Relaxed structures from a DFT study of interstitial H in amorphous Ga2O3

They can include metastable forms and reference structures, such as a clean host or a free molecule. Learned potentials proposed many of the starting structures, and made any amorphous part.

A periodic cell (Ga72HO108, charge +1), relaxed in HSE06:
181
Lattice="12.9476 0 0 0 12.9476 0 0 0 12.9476" pbc="T T T"
O 10.398 0.466 0.144
Ga 2.079 1.019 0.081
O 12.051 5.991 0.237
O 2.572 7.005 0.334
Ga 1.996 8.736 0.309
O 6.078 11.553 0.428
Ga 9.104 4.813 0.485
Ga 6.367 6.026 0.512
O 4.313 9.611 0.523
Ga 12.259 10.16 0.452
O 0.312 0.929 0.66
Ga 6.25 9.668 0.89
O 8.202 9.632 0.999
O 0.256 3.618 1.078
O 10.443 3.71 1.077
O 3.618 3.851 1.102
Ga 9.921 1.9 1.242
Ga 6.934 2.778 1.172
O 7.403 4.654 1.178
Ga 3.313 11.051 1.157
O 5.593 1.353 1.359
O 9.42 6.419 1.376
Ga 3.531 5.695 1.458
O 6.695 7.537 1.535
Ga 11.212 6.873 1.63
O 10.533 8.615 1.666
O 2.683 1.466 1.795
O 1.956 9.915 1.764
Ga 8.556 7.996 1.916
Ga 5.664 12.573 1.928
O 8.308 1.859 2.193
Ga 4.246 2.467 2.167
O 12.039 10.754 2.198
Ga 0.09 1.879 2.254
Ga 0.431 4.733 2.535
O 11.208 1.554 2.618
O 3.945 12.083 2.558
O 2.118 5.498 2.686
O 4.977 5.996 2.707
O 5.977 9.718 2.738
O 5.911 3.303 2.85
O 12.235 6.162 2.997
Ga 5.402 7.912 3.028
O 3.552 8.042 3.08
Ga 10.669 9.799 3.106
O 6.954 12.247 3.196
O 0.864 0.403 3.272
Ga 2.762 0.466 3.459
Ga 0.034 11.741 3.463
Ga 7.837 0.845 3.614
O 0.262 3.233 3.619
Ga 6.138 4.908 3.648
O 8.26 8.457 3.71
Ga 2.377 9.389 3.675
O 9.26 10.875 3.708
Ga 7.398 10.357 3.806
O 3.948 1.936 3.928
Ga 2.621 6.681 3.982
O 1.303 7.933 4.22
O 11.354 8.556 4.246
Ga 10.724 1.977 4.342
O 7.723 5.597 4.274
O 1.429 10.842 4.272
O 10.239 3.703 4.592
Ga 12.667 7.134 4.588
O 9.388 0.731 4.675
O 11.635 11.872 4.71
O 5.761 7.633 4.842
O 6.978 1.761 4.987
Ga 5.29 2.531 5.051
Ga 7.666 7.335 5.083
O 5.465 4.406 5.349
Ga 9.087 4.821 5.324
O 3.512 9.775 5.29
Ga 9.788 11.745 5.316
O 2.759 0.066 5.352
Ga 0.03 3.337 5.455
O 0.395 5.348 5.47
O 3.072 5.888 5.509
O 6.59 10.194 5.478
O 12.07 1.578 5.632
O 9.554 6.7 5.754
Ga 10.567 8.312 5.909
Ga 2.399 11.229 5.882
Ga 5.073 9.018 6.056
O 1.74 3.084 6.18
O 8.084 12.316 6.184
O 9.93 9.968 6.262
Ga 12.215 12.746 6.258
Ga 8.223 1.185 6.352
Ga 4.648 5.682 6.437
O 12.129 7.453 6.37
Ga 2.653 1.524 6.509
O 4.452 1.955 6.626
Ga 1.961 4.918 6.689
O 0.73 11.844 6.833
O 7.479 7.49 6.929
O 12.048 3.868 7.009
Ga 6.814 11.294 7.019
O 8.425 4.688 7.078
O 10.624 12.31 7.121
O 9.552 2.138 7.195
Ga 12.265 5.775 7.177
O 4.702 7.342 7.27
O 7.146 1.971 7.7
O 3.6 4.694 7.663
Ga 9.026 6.422 7.739
O 5.585 9.889 7.726
O 3.037 11.084 7.709
Ga 9.968 10.771 7.94
Ga 5.483 1.397 8.026
Ga 11.109 2.676 7.951
O 5.646 12.504 8.006
O 0.943 5.697 8.093
Ga 7.595 8.868 8.142
O 1.993 0.96 8.184
Ga 8.407 3.25 8.301
O 10.823 5.947 8.285
O 9.456 8.286 8.319
O 8.115 10.636 8.296
Ga 1.671 12.075 8.438
O 12.265 1.496 8.821
Ga 4.547 11.194 8.791
Ga 5.093 7.158 9.045
O 10.1 3.502 9.33
Ga 3.847 3.98 9.31
H 11.78 0.885 9.436
O 4.563 2.222 9.43
O 5.512 5.369 9.354
O 10.976 10.219 9.424
O 1.805 3.492 9.471
O 6.657 8.037 9.484
Ga 1.075 1.841 9.564
O 8.641 6.016 9.557
Ga 0.891 5.061 9.833
O 0.77 11.285 9.793
Ga 10.317 8.539 9.908
O 7.471 3.435 9.974
O 3.262 12.344 10.046
Ga 10.548 5.466 10.079
Ga 7.133 5.204 10.229
O 8.78 1.306 10.544
O 5.247 10.734 10.507
O 4.132 7.708 10.558
Ga 4.152 0.87 10.721
O 11.332 7.264 10.653
Ga 12.032 11.158 10.673
O 11.242 12.834 10.687
O 12.283 4.838 10.786
O 1.404 6.489 10.932
O 3.474 4.659 11
O 5.989 0.551 11.059
O 0.943 0.951 11.148
Ga 9.733 2.874 11.115
Ga 7.365 7.917 11.147
O 8.971 8.732 11.183
Ga 7.115 2.095 11.28
Ga 1.913 11.401 11.313
Ga 4.451 9.338 11.542
Ga 9.546 12.933 11.53
Ga 3.225 6.443 11.59
O 8.291 11.569 11.621
Ga 6.419 11.766 11.561
O 9.751 4.704 11.675
O 2.548 9.651 11.661
O 11.454 2.532 11.769
O 7.219 6.215 11.806
Ga 12.76 6.994 11.797
O 3.355 1.925 11.97
Ga 12.188 0.85 12.118
O 6.273 8.998 12.091
O 10.856 10.407 12.216
O 0.211 11.296 12.227
O 5.961 3.166 12.33
Ga 4.197 3.591 12.333
Ga 9.101 10.075 12.441
O 8.386 2.515 12.698
Ga 11.901 4.1 12.748
O 2.788 12.229 12.78
O 4.682 5.837 12.88
O 0.145 8.522 12.936

A periodic cell (Ga72HO108, charge +1), relaxed in r2SCAN:
181
Lattice="12.9476 0 0 0 12.9476 0 0 0 12.9476" pbc="T T T"
Ga 2.14 1.094 0.062
O 12.177 6.057 0.206
O 10.476 0.329 0.343
O 2.578 7.036 0.285
Ga 2.094 8.805 0.312
Ga 9.075 4.895 0.414
Ga 12.304 10.258 0.434
O 5.99 11.578 0.408
O 4.258 9.61 0.511
Ga 6.391 5.94 0.58
O 0.394 0.909 0.73
Ga 6.99 2.54 0.939
O 0.066 3.642 0.927
Ga 6.232 9.691 0.868
O 8.184 9.664 0.989
O 3.742 3.891 1.057
O 7.41 4.448 1.104
Ga 3.323 11.114 1.145
O 5.544 1.407 1.401
Ga 9.943 1.681 1.437
O 10.15 3.613 1.357
Ga 3.567 5.74 1.402
O 9.439 6.403 1.414
Ga 11.238 6.931 1.535
O 6.763 7.479 1.546
O 10.511 8.648 1.618
O 2.658 1.551 1.806
O 1.97 9.98 1.777
Ga 8.569 8.019 1.911
Ga 5.646 12.602 1.924
O 8.277 1.822 2.241
Ga 4.222 2.547 2.235
O 12.051 10.805 2.193
Ga 0.138 1.877 2.269
H 10.158 3.824 2.322
Ga 0.41 4.817 2.293
O 2.12 5.503 2.582
O 5.053 5.963 2.635
O 3.934 12.13 2.572
O 5.963 9.694 2.714
O 11.274 1.544 2.751
O 12.208 6.182 2.932
Ga 5.421 7.88 3.015
O 3.566 8.004 3.038
O 5.822 3.273 3.127
Ga 10.667 9.835 3.06
O 6.929 12.221 3.182
O 0.863 0.446 3.368
Ga 2.755 0.498 3.49
O 0.314 3.329 3.472
Ga 0.054 11.755 3.489
Ga 2.429 9.408 3.648
Ga 7.785 0.821 3.661
Ga 6.154 4.939 3.726
O 8.276 8.488 3.715
O 9.264 10.9 3.678
Ga 7.395 10.345 3.788
Ga 2.566 6.657 3.947
O 3.819 1.995 3.985
O 1.306 7.975 4.134
O 7.771 5.645 4.228
O 11.368 8.599 4.202
O 10.076 3.696 4.287
O 1.447 10.846 4.28
Ga 10.695 1.982 4.46
Ga 12.679 7.169 4.512
O 9.385 0.693 4.653
O 11.642 11.913 4.725
O 5.774 7.604 4.839
Ga 5.294 2.6 4.986
O 6.922 1.672 5.05
Ga 7.689 7.355 5.094
Ga 0.154 3.603 5.258
Ga 9.125 4.842 5.288
O 0.599 5.488 5.294
O 3.531 9.774 5.274
Ga 9.788 11.739 5.305
O 2.772 0.068 5.392
O 5.582 4.468 5.47
O 3.181 5.917 5.45
O 6.586 10.171 5.465
O 9.58 6.731 5.74
O 12.022 1.643 5.819
Ga 10.575 8.343 5.86
Ga 2.406 11.226 5.895
Ga 5.079 9.009 6.061
O 1.716 3.16 6.175
O 8.086 12.271 6.166
O 12.152 7.484 6.309
O 9.928 9.98 6.266
Ga 12.208 12.721 6.306
Ga 8.207 1.137 6.367
Ga 2.651 1.576 6.493
Ga 4.723 5.752 6.456
O 4.447 2.054 6.607
O 11.845 4.108 6.564
Ga 2.034 5.005 6.648
O 0.714 11.804 6.846
O 7.484 7.489 6.95
O 9.566 2.219 6.969
O 8.477 4.723 7.039
Ga 6.795 11.283 7.011
O 10.595 12.337 7.14
Ga 12.225 5.864 7.169
O 4.707 7.404 7.291
Ga 11.28 2.638 7.482
O 3.609 4.807 7.686
O 5.587 9.889 7.742
O 3.011 11.064 7.722
O 7.222 1.907 7.759
Ga 9.045 6.439 7.764
O 5.605 12.52 7.928
Ga 5.501 1.428 7.965
O 0.908 5.674 8.02
Ga 9.933 10.792 7.957
O 1.915 0.997 8.145
Ga 8.503 3.262 8.243
Ga 7.591 8.871 8.184
O 10.841 5.995 8.321
O 8.089 10.648 8.314
O 9.441 8.283 8.365
Ga 1.661 12.103 8.442
Ga 4.538 11.218 8.783
O 12.177 1.774 8.867
O 10.222 3.472 9.123
Ga 5.11 7.181 9.064
Ga 3.812 3.978 9.291
O 4.561 2.247 9.369
O 1.841 3.503 9.438
O 5.529 5.401 9.386
O 10.947 10.238 9.421
Ga 0.993 1.877 9.548
O 6.698 8.002 9.537
O 8.691 5.934 9.597
O 7.49 3.444 9.844
Ga 0.92 5.075 9.779
O 0.71 11.353 9.804
Ga 10.346 8.525 9.942
O 3.258 12.376 10.005
Ga 10.518 5.285 10.051
Ga 10.713 1.951 10.153
O 8.963 1.225 10.296
Ga 7.138 5.171 10.255
O 4.094 7.754 10.525
O 5.264 10.747 10.495
O 12.302 4.69 10.628
O 11.413 7.273 10.644
Ga 11.936 11.258 10.645
Ga 4.181 0.904 10.657
O 11.147 12.922 10.816
O 6.031 0.549 10.887
O 1.403 6.496 10.89
Ga 7.282 2.048 11.032
O 3.493 4.666 11.001
O 1.013 0.971 11.161
Ga 7.389 7.878 11.221
O 8.979 8.736 11.216
Ga 1.883 11.51 11.3
Ga 4.431 9.373 11.51
Ga 6.418 11.812 11.542
Ga 3.233 6.454 11.55
O 2.527 9.742 11.627
O 8.277 11.629 11.701
Ga 9.331 0.233 11.832
O 11.495 2.376 11.792
Ga 12.825 7.144 11.795
O 10.072 4.715 11.866
O 7.353 6.145 11.888
O 3.456 1.948 11.964
O 6.231 8.947 12.109
Ga 12.272 0.687 12.222
O 6.091 3.156 12.161
O 10.899 10.368 12.181
O 0.155 11.512 12.246
Ga 4.327 3.603 12.285
Ga 11.872 4.13 12.435
Ga 9.124 10.122 12.437
O 8.153 1.668 12.657
O 4.735 5.903 12.832
O 2.815 12.287 12.768
O 0.221 8.642 12.933

A periodic cell (Ga72HO108, charge +1), relaxed in HSE06:
181
Lattice="12.9476 0 0 0 12.9476 0 0 0 12.9476" pbc="T T T"
Ga 2.15 1.099 0.074
O 12.164 6.086 0.198
O 10.482 0.363 0.336
O 2.629 7.053 0.282
Ga 2.098 8.806 0.312
Ga 9.102 4.875 0.439
Ga 12.311 10.264 0.429
O 6.01 11.597 0.401
Ga 6.417 5.931 0.534
O 4.271 9.645 0.504
O 0.398 0.96 0.717
Ga 6.995 2.528 0.918
O 0.05 3.677 0.924
Ga 6.235 9.718 0.855
O 8.181 9.635 0.963
O 3.731 3.875 1.069
O 7.418 4.434 1.063
Ga 3.314 11.119 1.146
O 5.56 1.412 1.429
O 10.146 3.602 1.395
Ga 3.577 5.723 1.408
O 9.439 6.394 1.422
Ga 9.953 1.676 1.464
Ga 11.233 6.928 1.543
O 6.76 7.43 1.563
O 10.498 8.636 1.63
O 2.674 1.539 1.815
O 1.981 9.973 1.779
Ga 8.557 8.005 1.911
Ga 5.65 12.602 1.924
O 8.274 1.802 2.23
Ga 4.231 2.544 2.248
O 12.051 10.793 2.192
Ga 0.136 1.862 2.288
Ga 0.416 4.819 2.299
H 10.142 3.812 2.357
O 2.117 5.524 2.576
O 3.94 12.129 2.564
O 4.995 5.974 2.694
O 5.989 9.683 2.696
O 11.277 1.542 2.773
O 12.217 6.186 2.932
Ga 5.425 7.883 3.01
O 3.575 8.034 3.05
Ga 10.665 9.825 3.057
O 5.808 3.291 3.152
O 6.933 12.218 3.177
O 0.872 0.418 3.342
Ga 2.763 0.492 3.489
O 0.323 3.323 3.47
Ga 0.051 11.738 3.493
Ga 7.78 0.819 3.659
O 8.277 8.483 3.712
Ga 2.425 9.407 3.663
O 9.265 10.885 3.685
Ga 6.119 4.955 3.754
Ga 7.395 10.341 3.79
Ga 2.608 6.662 3.939
O 3.829 1.979 3.99
O 1.327 7.959 4.149
O 7.747 5.645 4.244
O 11.382 8.599 4.198
O 10.06 3.688 4.296
O 1.438 10.835 4.29
Ga 10.681 1.978 4.476
Ga 12.695 7.168 4.509
O 9.376 0.688 4.652
O 11.639 11.912 4.721
O 5.78 7.63 4.835
O 6.919 1.664 5.048
Ga 5.294 2.6 4.991
Ga 7.683 7.358 5.091
Ga 0.159 3.596 5.258
Ga 9.111 4.845 5.281
O 0.588 5.474 5.309
O 3.526 9.784 5.285
Ga 9.785 11.733 5.306
O 2.752 0.067 5.39
O 5.567 4.468 5.495
O 3.174 5.914 5.459
O 6.582 10.18 5.461
O 9.583 6.727 5.731
O 12.012 1.633 5.82
Ga 10.582 8.335 5.846
Ga 2.4 11.228 5.902
Ga 5.076 9.018 6.058
O 1.716 3.152 6.174
O 8.088 12.27 6.173
O 12.151 7.471 6.297
O 9.945 9.971 6.265
Ga 12.202 12.713 6.301
Ga 8.197 1.133 6.367
Ga 2.648 1.569 6.496
Ga 4.703 5.739 6.486
O 4.444 2.037 6.606
O 11.853 4.091 6.563
Ga 2.023 5.003 6.645
O 7.503 7.491 6.944
O 0.71 11.81 6.851
O 9.559 2.209 6.971
O 8.486 4.72 7.034
Ga 6.794 11.279 7.01
O 10.595 12.324 7.131
Ga 12.227 5.853 7.156
O 4.715 7.402 7.289
Ga 11.27 2.632 7.479
O 3.586 4.799 7.699
O 5.577 9.9 7.732
O 3.009 11.078 7.728
O 7.214 1.912 7.753
Ga 9.06 6.434 7.753
O 5.611 12.519 7.933
Ga 5.498 1.424 7.965
O 0.903 5.669 8.019
Ga 9.94 10.784 7.951
O 1.904 0.995 8.147
Ga 8.498 3.262 8.238
Ga 7.615 8.86 8.177
O 10.848 5.984 8.312
O 8.096 10.634 8.294
O 9.455 8.278 8.363
Ga 1.655 12.103 8.446
Ga 4.541 11.221 8.781
O 12.166 1.78 8.865
O 10.214 3.469 9.117
Ga 5.115 7.196 9.063
Ga 3.774 3.956 9.294
O 4.544 2.24 9.361
O 5.537 5.422 9.366
O 10.946 10.25 9.423
Ga 0.979 1.876 9.545
O 1.821 3.506 9.459
O 6.702 8.019 9.528
O 8.702 5.929 9.581
O 7.488 3.449 9.841
Ga 0.911 5.09 9.779
O 0.709 11.356 9.809
Ga 10.354 8.535 9.938
Ga 10.514 5.277 10.042
O 3.26 12.377 10.015
Ga 10.71 1.958 10.151
Ga 7.14 5.184 10.222
O 8.969 1.233 10.299
O 4.101 7.756 10.53
O 5.267 10.753 10.497
O 12.295 4.712 10.625
O 11.431 7.295 10.626
Ga 4.176 0.908 10.659
Ga 11.935 11.27 10.651
O 11.148 12.929 10.826
O 6.026 0.553 10.875
O 1.405 6.491 10.903
Ga 7.276 2.051 11.023
O 3.508 4.668 10.995
O 1.009 0.97 11.151
Ga 7.386 7.899 11.209
O 8.977 8.749 11.199
Ga 1.881 11.515 11.303
Ga 3.24 6.452 11.547
Ga 4.43 9.382 11.512
Ga 6.425 11.825 11.533
O 2.533 9.751 11.636
O 8.282 11.637 11.706
Ga 9.332 0.245 11.836
O 11.509 2.394 11.77
O 7.341 6.162 11.848
Ga 12.822 7.159 11.791
O 10.079 4.719 11.877
O 3.451 1.951 11.965
O 6.22 8.935 12.116
Ga 12.28 0.714 12.21
O 6.078 3.133 12.162
O 10.902 10.369 12.186
O 0.154 11.518 12.247
Ga 4.327 3.61 12.296
Ga 11.881 4.148 12.425
Ga 9.127 10.123 12.428
O 8.14 1.654 12.641
O 4.745 5.848 12.841
O 2.8 12.29 12.775
O 0.232 8.653 12.926

A periodic cell (Ga72HO108, charge +1), relaxed in r2SCAN:
181
Lattice="12.9476 0 0 0 12.9476 0 0 0 12.9476" pbc="T T T"
Ga 2.155 1.084 0.072
O 12.212 6.054 0.223
O 10.457 0.291 0.267
O 2.565 7.033 0.28
Ga 2.1 8.807 0.297
Ga 9.094 4.904 0.423
Ga 12.304 10.251 0.429
O 6.03 11.54 0.431
Ga 6.387 5.987 0.542
O 4.269 9.596 0.513
O 0.408 0.891 0.717
O 0.08 3.627 0.931
Ga 6.236 9.651 0.886
O 8.194 9.644 1.009
O 3.675 3.883 1.05
Ga 9.799 1.725 1.233
Ga 6.962 2.686 1.171
O 7.44 4.596 1.163
Ga 3.336 11.104 1.152
O 5.556 1.354 1.343
O 10.187 3.655 1.351
Ga 3.551 5.729 1.405
O 9.467 6.446 1.394
Ga 11.26 6.962 1.529
O 6.737 7.508 1.548
O 10.551 8.689 1.594
O 2.688 1.524 1.81
O 1.967 9.978 1.761
Ga 8.568 8.007 1.927
Ga 5.654 12.584 1.931
Ga 0.056 1.888 2.225
Ga 4.252 2.516 2.172
O 12.063 10.826 2.179
O 8.302 1.845 2.349
H 10.216 3.818 2.321
Ga 0.398 4.816 2.295
O 11.195 1.532 2.625
O 2.099 5.513 2.586
O 3.936 12.114 2.584
O 5.015 5.968 2.657
O 5.956 9.686 2.736
O 5.929 3.28 2.859
O 12.204 6.188 2.931
Ga 5.404 7.873 3.03
O 3.552 8.02 3.037
Ga 10.683 9.857 3.055
O 6.921 12.197 3.21
O 0.843 0.489 3.355
Ga 2.753 0.52 3.475
O 0.245 3.324 3.465
Ga 0.062 11.786 3.464
Ga 6.179 4.894 3.629
Ga 2.418 9.419 3.64
Ga 7.801 0.776 3.687
O 8.272 8.466 3.726
O 9.258 10.89 3.686
Ga 7.39 10.329 3.803
O 3.91 2.008 3.947
Ga 2.558 6.671 3.937
O 1.296 7.989 4.142
O 7.756 5.612 4.238
O 11.357 8.591 4.185
Ga 10.693 1.95 4.349
O 10.105 3.683 4.312
O 1.464 10.881 4.252
Ga 12.675 7.166 4.511
O 9.39 0.687 4.701
O 11.637 11.893 4.698
O 5.758 7.584 4.854
O 6.921 1.693 5.037
Ga 5.277 2.549 5.066
Ga 7.675 7.325 5.094
Ga 0.124 3.601 5.251
O 5.525 4.417 5.349
Ga 9.124 4.817 5.29
O 0.577 5.482 5.304
O 3.528 9.78 5.274
Ga 9.779 11.73 5.315
O 2.763 0.101 5.369
O 3.158 5.926 5.444
O 6.594 10.149 5.486
O 9.573 6.704 5.733
O 11.993 1.624 5.788
Ga 10.557 8.322 5.836
Ga 2.422 11.246 5.872
O 1.704 3.154 6.148
Ga 5.071 9.008 6.07
O 8.066 12.28 6.174
O 12.137 7.478 6.304
O 9.909 9.957 6.252
Ga 12.204 12.705 6.272
Ga 8.2 1.149 6.378
Ga 4.724 5.739 6.391
Ga 2.619 1.576 6.51
O 11.846 4.09 6.587
Ga 2.033 4.993 6.643
O 4.422 2.017 6.651
O 0.718 11.799 6.818
O 7.485 7.464 6.949
O 8.477 4.696 7.044
Ga 6.798 11.275 7.028
O 9.558 2.157 7.088
O 10.608 12.293 7.132
Ga 12.229 5.855 7.167
O 4.713 7.377 7.274
Ga 11.289 2.59 7.454
O 3.638 4.769 7.642
O 7.186 1.961 7.726
O 3.039 11.113 7.702
Ga 9.046 6.418 7.76
O 5.575 9.893 7.751
Ga 9.952 10.744 7.949
Ga 5.502 1.423 8.016
O 0.919 5.668 8.017
O 5.643 12.523 7.978
O 1.88 0.99 8.142
Ga 7.595 8.857 8.167
Ga 8.493 3.258 8.285
O 10.847 6.004 8.325
O 8.104 10.631 8.313
O 9.443 8.274 8.356
Ga 1.655 12.099 8.414
Ga 4.545 11.236 8.806
O 12.161 1.808 8.897
Ga 5.112 7.158 9.049
O 10.198 3.515 9.165
Ga 3.842 3.986 9.281
O 4.573 2.245 9.405
O 1.856 3.495 9.42
O 5.532 5.375 9.372
O 10.983 10.195 9.408
O 6.689 8.002 9.516
Ga 0.99 1.881 9.556
O 8.68 5.932 9.591
Ga 0.934 5.063 9.778
O 0.769 11.308 9.785
O 7.496 3.409 9.906
Ga 10.357 8.49 9.929
O 3.309 12.398 10.022
Ga 10.529 5.303 10.062
Ga 10.706 2.047 10.192
Ga 7.137 5.147 10.258
O 8.982 1.249 10.443
O 4.111 7.747 10.517
O 5.29 10.755 10.51
O 12.321 4.677 10.639
O 11.419 7.247 10.65
Ga 12.009 11.195 10.616
Ga 4.243 0.912 10.716
O 11.211 12.864 10.738
O 1.411 6.501 10.872
O 6.095 0.59 11.015
O 3.487 4.677 10.984
O 1.022 0.937 11.143
Ga 7.354 2.119 11.241
Ga 7.393 7.876 11.187
O 9.003 8.692 11.218
Ga 1.93 11.517 11.289
Ga 3.233 6.46 11.546
Ga 4.455 9.367 11.508
O 2.554 9.741 11.616
Ga 6.438 11.809 11.573
O 8.297 11.55 11.672
Ga 9.52 12.94 11.664
O 11.527 2.362 11.815
Ga 12.843 7.129 11.794
O 10.096 4.736 11.873
O 7.335 6.155 11.858
O 3.446 1.96 11.974
O 6.249 8.935 12.107
Ga 12.299 0.657 12.201
O 6.082 3.226 12.244
O 10.9 10.385 12.17
O 0.18 11.487 12.223
Ga 4.315 3.627 12.288
Ga 11.881 4.134 12.452
Ga 9.143 10.051 12.461
O 4.719 5.9 12.836
O 2.84 12.282 12.771
O 8.29 2.079 12.859
O 0.226 8.645 12.907

A periodic cell (Ga72HO108, charge +1), relaxed in HSE06:
181
Lattice="12.9476 0 0 0 12.9476 0 0 0 12.9476" pbc="T T T"
Ga 2.167 1.087 0.089
O 12.201 6.078 0.216
O 10.467 0.316 0.265
O 2.605 7.048 0.277
Ga 2.102 8.808 0.294
Ga 9.115 4.899 0.437
Ga 12.309 10.255 0.425
O 6.048 11.551 0.427
Ga 6.404 5.986 0.505
O 4.28 9.622 0.505
O 0.414 0.938 0.702
O 0.059 3.654 0.939
Ga 6.241 9.668 0.873
O 8.194 9.619 0.983
O 3.664 3.873 1.059
O 7.448 4.596 1.119
Ga 9.792 1.723 1.244
Ga 6.962 2.687 1.166
Ga 3.33 11.104 1.153
O 5.566 1.349 1.363
O 10.175 3.643 1.372
Ga 3.559 5.716 1.409
O 9.47 6.443 1.402
Ga 11.259 6.961 1.537
O 6.731 7.479 1.553
O 10.544 8.68 1.607
O 2.705 1.517 1.82
O 1.978 9.969 1.763
Ga 8.559 7.999 1.925
Ga 5.66 12.579 1.932
Ga 0.045 1.883 2.234
Ga 4.266 2.512 2.177
O 12.066 10.814 2.178
O 8.296 1.834 2.349
H 10.2 3.805 2.338
Ga 0.402 4.817 2.308
O 11.191 1.536 2.638
O 2.097 5.531 2.582
O 3.941 12.113 2.577
O 4.974 5.976 2.699
O 5.979 9.679 2.72
O 5.934 3.304 2.83
O 12.215 6.194 2.933
Ga 5.409 7.877 3.025
O 3.562 8.041 3.051
Ga 10.686 9.849 3.056
O 6.925 12.196 3.21
O 0.849 0.47 3.33
Ga 2.76 0.519 3.472
O 0.253 3.319 3.468
Ga 0.061 11.776 3.465
Ga 6.152 4.897 3.641
Ga 7.793 0.776 3.69
O 8.272 8.459 3.721
Ga 2.415 9.417 3.653
O 9.259 10.876 3.693
Ga 7.391 10.326 3.805
O 3.932 1.998 3.948
Ga 2.593 6.674 3.931
O 1.318 7.974 4.159
O 11.371 8.592 4.185
O 10.091 3.674 4.326
O 7.731 5.607 4.252
O 1.458 10.873 4.258
Ga 10.679 1.945 4.357
Ga 12.69 7.168 4.511
O 9.379 0.683 4.705
O 11.633 11.894 4.691
O 5.765 7.609 4.847
O 6.915 1.69 5.038
Ga 5.271 2.538 5.09
Ga 7.669 7.326 5.087
Ga 0.126 3.594 5.253
Ga 9.111 4.819 5.285
O 0.566 5.47 5.321
O 3.523 9.789 5.282
Ga 9.774 11.724 5.317
O 2.747 0.104 5.364
O 5.508 4.406 5.358
O 3.151 5.917 5.449
O 6.593 10.156 5.483
O 9.576 6.698 5.724
O 11.981 1.612 5.787
Ga 10.563 8.312 5.825
Ga 2.418 11.25 5.874
O 1.703 3.145 6.149
Ga 5.07 9.016 6.065
O 8.065 12.28 6.184
O 12.136 7.466 6.295
O 9.925 9.946 6.25
Ga 12.196 12.695 6.265
Ga 8.192 1.146 6.382
Ga 4.705 5.72 6.41
Ga 2.611 1.567 6.517
O 11.853 4.072 6.59
Ga 2.023 4.987 6.642
O 4.415 1.993 6.661
O 0.715 11.805 6.817
O 7.505 7.464 6.939
O 8.485 4.69 7.041
Ga 6.796 11.269 7.03
O 9.551 2.144 7.104
O 10.608 12.278 7.122
Ga 12.234 5.844 7.156
O 4.724 7.367 7.269
Ga 11.28 2.58 7.448
O 3.622 4.754 7.648
O 7.177 1.971 7.721
Ga 9.062 6.409 7.749
O 5.56 9.904 7.739
O 3.035 11.131 7.705
Ga 9.958 10.733 7.942
Ga 5.502 1.418 8.025
O 0.916 5.661 8.018
O 5.651 12.522 7.988
O 1.865 0.986 8.145
Ga 7.62 8.843 8.158
Ga 8.49 3.258 8.287
O 10.855 5.995 8.316
O 8.111 10.614 8.295
O 9.458 8.268 8.352
Ga 1.644 12.095 8.416
Ga 4.545 11.241 8.805
O 12.15 1.818 8.896
Ga 5.114 7.169 9.045
O 10.19 3.519 9.166
Ga 3.821 3.973 9.286
O 4.564 2.242 9.405
O 1.844 3.497 9.44
O 5.533 5.39 9.356
O 10.983 10.202 9.408
O 6.691 8.015 9.502
Ga 0.978 1.881 9.553
O 8.69 5.93 9.576
Ga 0.93 5.072 9.779
O 0.766 11.308 9.79
O 7.493 3.417 9.909
Ga 10.362 8.497 9.924
O 3.314 12.399 10.033
Ga 10.528 5.301 10.056
Ga 10.702 2.059 10.192
Ga 7.138 5.162 10.229
O 8.988 1.262 10.451
O 4.117 7.748 10.52
O 5.292 10.761 10.511
O 12.319 4.695 10.638
O 11.429 7.261 10.637
Ga 12.005 11.204 10.62
Ga 4.24 0.915 10.722
O 11.209 12.867 10.748
O 1.413 6.496 10.883
O 6.092 0.594 11.013
O 3.501 4.677 10.982
O 1.017 0.931 11.13
Ga 7.349 2.127 11.246
Ga 7.388 7.898 11.173
O 8.999 8.709 11.198
Ga 1.926 11.524 11.291
Ga 3.241 6.459 11.545
Ga 4.454 9.377 11.508
O 2.559 9.751 11.623
Ga 6.443 11.819 11.568
Ga 9.521 0.012 11.673
O 8.304 11.566 11.679
O 11.54 2.377 11.798
O 7.32 6.176 11.82
Ga 12.84 7.139 11.79
O 10.105 4.744 11.88
O 3.442 1.961 11.978
O 6.24 8.93 12.108
Ga 12.308 0.678 12.189
O 10.903 10.382 12.173
O 0.176 11.492 12.224
O 6.07 3.204 12.257
Ga 4.313 3.63 12.3
Ga 11.889 4.149 12.445
Ga 9.145 10.057 12.447
O 4.725 5.861 12.844
O 2.824 12.283 12.78
O 8.283 2.062 12.861
O 0.235 8.653 12.898
